Relaxed structures: Fm-3m Al(111) on R3m Sb2TeSe2(0001)

19 cells of Al(111) on 9 of Sb2TeSe2(0001), with [5-3-2] along [1-210]; the film is strained by +0.7% and +0.7% in the plane and −0.4% along its normal. The learned potential PET-MAD placed the film on the substrate, for up to three pairs of terminations. DFT then relaxed up to 6 Å on each side of the interface, with the rest of the substrate held and the rest of the film rigid, and the same atoms of each slab alone.

The interface (Al114Sb54Se54Te27), relaxed in r2SCAN+rVV10:
249
Lattice="12.3404 0 0 -6.1702 10.6871 0 0 0 56" pbc="T T F"
Se 0.005 2.375 7.455
Se 4.119 2.375 7.455
Se 8.232 2.375 7.455
Se -2.052 5.937 7.455
Se 2.062 5.937 7.455
Se 6.175 5.937 7.455
Se -4.108 9.499 7.455
Se 0.005 9.499 7.455
Se 4.119 9.499 7.455
Sb 0.002 -0.001 8.95
Sb 4.116 -0.001 8.95
Sb 8.229 -0.001 8.95
Sb -2.054 3.562 8.95
Sb 2.059 3.562 8.95
Sb 6.173 3.562 8.95
Sb -4.111 7.124 8.95
Sb 0.002 7.124 8.95
Sb 4.116 7.124 8.95
Se 2.062 1.19 10.781
Se 6.176 1.19 10.781
Se 10.289 1.19 10.781
Se 0.006 4.752 10.781
Se 4.119 4.752 10.781
Se 8.233 4.752 10.781
Se -2.051 8.315 10.781
Se 2.062 8.315 10.781
Se 6.176 8.315 10.781
Sb 0 2.375 12.63
Sb 4.114 2.375 12.63
Sb 8.227 2.375 12.63
Sb -2.057 5.937 12.63
Sb 2.057 5.937 12.63
Sb 6.17 5.937 12.63
Sb -4.114 9.5 12.63
Sb 0 9.5 12.63
Sb 4.114 9.5 12.63
Te 0 0 14.399
Te 4.114 0 14.399
Te 8.227 0 14.399
Te -2.057 3.562 14.399
Te 2.057 3.562 14.399
Te 6.17 3.562 14.399
Te -4.114 7.125 14.399
Te 0 7.125 14.399
Te 4.114 7.125 14.399
Se 2.057 1.188 17.387
Se 6.17 1.188 17.387
Se 10.284 1.188 17.387
Se 0 4.75 17.387
Se 4.114 4.75 17.387
Se 8.227 4.75 17.387
Se -2.057 8.312 17.387
Se 2.057 8.312 17.387
Se 6.17 8.312 17.387
Sb 0 2.375 18.894
Sb 4.114 2.375 18.894
Sb 8.227 2.375 18.894
Sb -2.057 5.937 18.894
Sb 2.057 5.937 18.894
Sb 6.17 5.937 18.894
Sb -4.114 9.5 18.894
Sb 0 9.5 18.894
Sb 4.114 9.5 18.894
Se 0 0 20.701
Se 4.114 0 20.701
Se 8.227 0 20.701
Se -2.057 3.562 20.701
Se 2.057 3.562 20.701
Se 6.17 3.562 20.701
Se -4.114 7.125 20.701
Se 0 7.125 20.701
Se 4.114 7.125 20.701
Sb 2.057 1.188 22.549
Sb 6.17 1.188 22.549
Sb 10.284 1.188 22.549
Sb 0 4.75 22.549
Sb 4.114 4.75 22.549
Sb 8.227 4.75 22.549
Sb -2.057 8.312 22.549
Sb 2.057 8.312 22.549
Sb 6.17 8.312 22.549
Te 0 2.375 24.318
Te 4.114 2.375 24.318
Te 8.227 2.375 24.318
Te -2.057 5.937 24.318
Te 2.057 5.937 24.318
Te 6.17 5.937 24.318
Te -4.114 9.5 24.318
Te 0 9.5 24.318
Te 4.114 9.5 24.318
Se 0 0 27.306
Se 4.114 0 27.306
Se 8.227 0 27.306
Se -2.057 3.562 27.306
Se 2.057 3.562 27.306
Se 6.17 3.562 27.306
Se -4.114 7.125 27.306
Se 0 7.125 27.306
Se 4.114 7.125 27.306
Sb 2.057 1.188 28.813
Sb 6.17 1.188 28.813
Sb 10.284 1.188 28.813
Sb 0 4.75 28.813
Sb 4.114 4.75 28.813
Sb 8.227 4.75 28.813
Sb -2.057 8.312 28.813
Sb 2.057 8.312 28.813
Sb 6.17 8.312 28.813
Se -0.005 2.389 30.615
Se 4.116 2.378 30.641
Se 8.21 2.378 30.621
Se -2.078 5.936 30.648
Se 2.046 5.933 30.64
Se 6.163 5.947 30.642
Se 4.114 9.496 30.625
Se -4.119 9.518 30.657
Se 0.005 9.496 30.66
Sb 6.173 3.544 32.413
Sb 2.022 3.556 32.418
Sb 4.109 7.151 32.401
Sb 8.218 0.03 32.519
Sb 12.311 0.004 32.514
Sb 10.288 3.55 32.515
Sb -4.073 7.135 32.474
Sb -0.031 7.169 32.483
Sb -2.087 10.654 32.502
Te 4.103 4.754 34.188
Te 2.039 1.174 34.31
Te 6.152 1.207 34.312
Te 0.006 4.751 34.298
Te 8.234 4.762 34.284
Te 2.04 8.329 34.286
Te 6.153 8.308 34.279
Te 10.274 1.194 34.443
Te -2.061 8.314 34.397
Al 4.123 4.69 37.118
Al 9.01 5.265 37.145
Al 6.067 9.209 37.14
Al 2.175 0.164 37.155
Al 7.064 0.746 37.157
Al -0.402 1.324 37.182
Al 4.434 1.892 37.202
Al 9.295 2.464 37.173
Al 1.85 3.02 37.203
Al 6.701 3.566 37.214
Al -0.766 4.113 37.152
Al 1.536 5.82 37.205
Al 6.39 6.366 37.211
Al -1.064 6.93 37.195
Al 3.807 7.495 37.219
Al -3.689 8.061 37.195
Al 1.181 8.635 37.151
Al -1.395 9.768 37.18
Al 3.465 10.289 37.183
Al 3.809 0.381 39.525
Al 8.683 0.947 39.518
Al 1.216 1.507 39.52
Al 6.086 2.069 39.525
Al -1.389 2.634 39.52
Al 3.486 3.202 39.531
Al 8.361 3.766 39.523
Al 0.885 4.322 39.524
Al 5.754 4.882 39.534
Al -1.708 5.442 39.528
Al 3.167 6.003 39.533
Al 8.04 6.567 39.53
Al 0.565 7.138 39.529
Al 5.438 7.704 39.526
Al -2.033 8.263 39.515
Al 2.83 8.823 39.528
Al -4.639 9.384 39.529
Al 0.24 9.949 39.529
Al 5.111 10.509 39.519
Al 0.578 0.019 41.822
Al 5.449 0.582 41.822
Al 10.321 1.144 41.822
Al 2.852 1.707 41.822
Al 7.723 2.269 41.822
Al 0.254 2.832 41.822
Al 5.125 3.394 41.822
Al 9.996 3.957 41.822
Al 2.527 4.519 41.822
Al 7.398 5.082 41.822
Al -0.071 5.644 41.822
Al 4.8 6.207 41.822
Al -2.669 6.769 41.822
Al 2.202 7.332 41.822
Al 7.073 7.894 41.822
Al -0.396 8.457 41.822
Al 4.475 9.019 41.822
Al -2.994 9.582 41.822
Al 1.877 10.144 41.822
Al 2.202 0.207 44.11
Al 7.073 0.769 44.11
Al -0.396 1.332 44.11
Al 4.475 1.894 44.11
Al 9.347 2.457 44.11
Al 1.877 3.019 44.11
Al 6.749 3.582 44.11
Al -0.721 4.144 44.11
Al 4.151 4.707 44.11
Al 9.022 5.269 44.11
Al 1.553 5.832 44.11
Al 6.424 6.394 44.11
Al -1.045 6.957 44.11
Al 3.826 7.519 44.11
Al -3.643 8.082 44.11
Al 1.228 8.644 44.11
Al 6.099 9.207 44.11
Al -1.37 9.769 44.11
Al 3.501 10.332 44.11
Al 3.832 0.391 46.395
Al 8.703 0.953 46.395
Al 1.234 1.516 46.395
Al 6.105 2.078 46.395
Al -1.365 2.64 46.395
Al 3.507 3.203 46.395
Al 8.378 3.765 46.395
Al 0.909 4.328 46.395
Al 5.78 4.891 46.395
Al -1.689 5.453 46.395
Al 3.182 6.015 46.395
Al 8.053 6.578 46.395
Al 0.584 7.14 46.395
Al 5.455 7.703 46.395
Al -2.014 8.265 46.395
Al 2.857 8.828 46.395
Al -4.612 9.39 46.395
Al 0.259 9.953 46.395
Al 5.131 10.515 46.395
Al 0.587 0.012 48.704
Al 5.458 0.574 48.704
Al 10.329 1.137 48.704
Al 2.86 1.699 48.704
Al 7.731 2.262 48.704
Al 0.262 2.824 48.704
Al 5.133 3.387 48.704
Al 10.005 3.949 48.704
Al 2.535 4.512 48.704
Al 7.407 5.074 48.704
Al -0.063 5.636 48.704
Al 4.809 6.199 48.704
Al -2.661 6.761 48.704
Al 2.211 7.324 48.704
Al 7.082 7.886 48.704
Al -0.387 8.449 48.704
Al 4.484 9.011 48.704
Al -2.985 9.574 48.704
Al 1.886 10.136 48.704

The strained slab of Fm-3m Al(111) alone (Al114), relaxed in r2SCAN+rVV10:
114
Lattice="12.3404 0 0 -6.1702 10.6871 0 0 0 25.6" pbc="T T F"
Al 2.16 0.187 7.014
Al 7.031 0.749 7.014
Al -0.438 1.312 7.014
Al 4.433 1.874 7.014
Al 9.304 2.437 7.014
Al 1.835 2.999 7.014
Al 6.706 3.562 7.014
Al -0.763 4.124 7.014
Al 4.108 4.686 7.014
Al 8.98 5.249 7.014
Al 1.51 5.812 7.014
Al 6.382 6.374 7.014
Al -1.088 6.936 7.014
Al 3.784 7.499 7.014
Al -3.686 8.061 7.014
Al 1.186 8.624 7.014
Al 6.057 9.186 7.014
Al -1.412 9.749 7.014
Al 3.459 10.311 7.014
Al 3.8 0.379 9.36
Al 8.671 0.941 9.36
Al 1.202 1.504 9.36
Al 6.073 2.066 9.36
Al -1.396 2.629 9.36
Al 3.475 3.191 9.36
Al 8.346 3.754 9.36
Al 0.877 4.316 9.36
Al 5.748 4.878 9.36
Al -1.721 5.441 9.36
Al 3.15 6.003 9.36
Al 8.021 6.566 9.36
Al 0.552 7.128 9.36
Al 5.423 7.691 9.36
Al -2.046 8.253 9.36
Al 2.825 8.816 9.36
Al -4.644 9.378 9.36
Al 0.228 9.941 9.36
Al 5.099 10.503 9.36
Al 0.56 0.007 11.656
Al 5.431 0.57 11.656
Al 10.302 1.132 11.656
Al 2.833 1.695 11.656
Al 7.704 2.257 11.656
Al 0.235 2.82 11.656
Al 5.106 3.382 11.656
Al 9.977 3.945 11.656
Al 2.508 4.507 11.656
Al 7.379 5.07 11.656
Al -0.09 5.632 11.656
Al 4.781 6.195 11.656
Al -2.688 6.757 11.656
Al 2.183 7.32 11.656
Al 7.055 7.882 11.656
Al -0.415 8.445 11.656
Al 4.457 9.007 11.656
Al -3.013 9.57 11.656
Al 1.859 10.132 11.656
Al 2.183 0.195 13.944
Al 7.055 0.757 13.944
Al -0.415 1.32 13.944
Al 4.457 1.882 13.944
Al 9.328 2.445 13.944
Al 1.859 3.007 13.944
Al 6.73 3.57 13.944
Al -0.739 4.132 13.944
Al 4.132 4.695 13.944
Al 9.003 5.257 13.944
Al 1.534 5.82 13.944
Al 6.405 6.382 13.944
Al -1.064 6.945 13.944
Al 3.807 7.507 13.944
Al -3.662 8.07 13.944
Al 1.209 8.632 13.944
Al 6.08 9.195 13.944
Al -1.389 9.757 13.944
Al 3.482 10.32 13.944
Al 3.813 0.379 16.229
Al 8.684 0.941 16.229
Al 1.215 1.504 16.229
Al 6.086 2.066 16.229
Al -1.383 2.629 16.229
Al 3.488 3.191 16.229
Al 8.359 3.754 16.229
Al 0.89 4.316 16.229
Al 5.761 4.879 16.229
Al -1.708 5.441 16.229
Al 3.163 6.003 16.229
Al 8.034 6.566 16.229
Al 0.565 7.128 16.229
Al 5.436 7.691 16.229
Al -2.033 8.253 16.229
Al 2.838 8.816 16.229
Al -4.631 9.378 16.229
Al 0.241 9.941 16.229
Al 5.112 10.503 16.229
Al 0.568 0 18.538
Al 5.439 0.562 18.538
Al 10.311 1.125 18.538
Al 2.841 1.687 18.538
Al 7.713 2.25 18.538
Al 0.243 2.812 18.538
Al 5.115 3.375 18.538
Al 9.986 3.937 18.538
Al 2.517 4.5 18.538
Al 7.388 5.062 18.538
Al -0.081 5.625 18.538
Al 4.79 6.187 18.538
Al -2.679 6.75 18.538
Al 2.192 7.312 18.538
Al 7.063 7.874 18.538
Al -0.406 8.437 18.538
Al 4.465 8.999 18.538
Al -3.004 9.562 18.538
Al 1.867 10.124 18.538
